Relaxed crystal structures

RaBaO2 (P4/mmm), relaxed in r2SCAN:
{"group": "P4/mmm", "cell": {"a": 3.99, "c": 5.638}, "sites": [["Ba", "1a", 0, 0, 0], ["Ra", "1d", 0.5, 0.5, 0.5], ["O", "1c", 0.5, 0.5, 0], ["O", "1b", 0, 0, 0.5]]}

RaBaO2 (R-3m), relaxed in r2SCAN:
{"group": "R-3m", "cell": {"a": 3.985, "c": 19.54}, "sites": [["Ba", "3a", 0, 0, 0], ["Ra", "3b", 0, 0, 0.5], ["O", "6c", 0, 0, 0.2526]]}

RaBa3O4 (I-43m), relaxed in r2SCAN:
{"group": "I-43m", "cell": {"a": 11.182}, "sites": [["Ra", "8c", 0.1265, 0.1265, 0.1265], ["Ba", "24g", 0.375, 0.375, 0.1234], ["O", "8c", 0.3706, 0.3706, 0.3706], ["O", "24g", 0.1249, 0.1249, 0.3787]]}

RaBaO2 (P-3m1), relaxed in LDA:
{"group": "P-3m1", "cell": {"a": 7.813, "c": 9.576}, "sites": [["Ra", "1a", 0, 0, 0], ["Ra", "3e", 0.5, 0, 0], ["Ra", "2d", "1/3", "2/3", 0.6632], ["Ba", "6i", 0.166, -0.166, 0.3356], ["O", "1b", 0, 0, 0.5], ["O", "3f", 0.5, 0, 0.5], ["O", "2d", "1/3", "2/3", 0.1743], ["O", "6i", 0.8359, -0.8359, 0.1716]]}

RaBaO2 (P-3m1), relaxed in r2SCAN:
{"group": "P-3m1", "cell": {"a": 7.973, "c": 9.768}, "sites": [["Ra", "1a", 0, 0, 0], ["Ra", "2d", "1/3", "2/3", 0.3371], ["Ra", "3e", 0.5, 0, 0], ["Ba", "6i", 0.166, 0.834, 0.6647], ["O", "1b", 0, 0, 0.5], ["O", "2d", "1/3", "2/3", 0.8265], ["O", "3f", 0.5, 0, 0.5], ["O", "6i", 0.1642, 0.8358, 0.1714]]}

RaBaO2 (Pmmn), relaxed in r2SCAN:
{"group": "Pmmn", "origin": 2, "cell": {"a": 3.98, "b": 5.641, "c": 7.982}, "sites": [["Ra", "2a", 0.25, 0.25, 0.1279], ["Ba", "2a", 0.25, 0.25, 0.6216], ["O", "2b", 0.25, 0.75, 0.1349], ["O", "2b", 0.25, 0.75, 0.6188]]}

RaBaO2 (Fd-3m), relaxed in r2SCAN:
{"group": "Fd-3m", "origin": 2, "cell": {"a": 11.274}, "sites": [["Ba", "16c", 0, 0, 0], ["Ra", "16d", 0.5, 0.5, 0.5], ["O", "32e", 0.2474, 0.2474, 0.2474]]}
